Relaxed structures: Cmc21 Si2N2O(110) on R-3c AlF3(01-12)

1 cell of Si2N2O(110) on 1 of AlF3(01-12), with [001] along [2-1-10]; the film is strained by −1.1% and −4.2% in the plane and +1.5% along its normal. The learned potential PET-MAD placed the film on the substrate, for up to three pairs of terminations. DFT then relaxed up to 6 Å on each side of the interface, with the rest of the substrate held and the rest of the film rigid, and the same atoms of each slab alone.

The strained slab of Cmc21 Si2N2O(110) alone (16 N, 8 O and 16 Si atoms), relaxed in r2SCAN+rVV10:
40
Lattice="4.7951 0 0 0 4.9969 0 0 0 30.72" pbc="T T F"
N 0.361 2.62 6.678
Si 3.639 2.281 7.046
O 3.02 0.82 7.146
N 2.713 3.369 7.89
Si 1.018 3.197 8.095
Si 3.443 4.822 8.393
N 0.324 4.692 8.641
O 0.783 2.235 9.413
Si 1.047 0.699 9.836
N 2.729 0.339 9.865
Si 3.447 0.098 11.414
N 0.33 0.432 11.376
O 3.135 3.593 11.915
N 2.717 1.116 12.579
Si 1.048 0.928 12.86
Si 3.444 2.561 13.12
N 0.318 2.373 13.402
O 0.738 4.891 14.064
N 2.726 3.063 14.604
Si 1.049 3.392 14.568
N 0.328 3.193 16.115
Si 3.446 2.861 16.151
O 3.135 1.362 16.655
N 2.717 3.881 17.318
Si 1.048 3.693 17.6
Si 3.444 0.33 17.859
N 0.318 0.142 18.141
O 0.738 2.66 18.803
N 2.726 0.829 19.34
Si 1.05 1.158 19.305
N 0.332 0.913 20.849
Si 3.446 0.559 20.877
O 3.171 4.02 21.292
N 2.725 1.561 22.072
Si 1.048 1.431 22.32
Si 3.42 3.058 22.608
N 0.319 2.889 22.807
O 0.626 0.435 23.568
Si 1.246 3.969 23.66
N 2.767 3.638 24.029
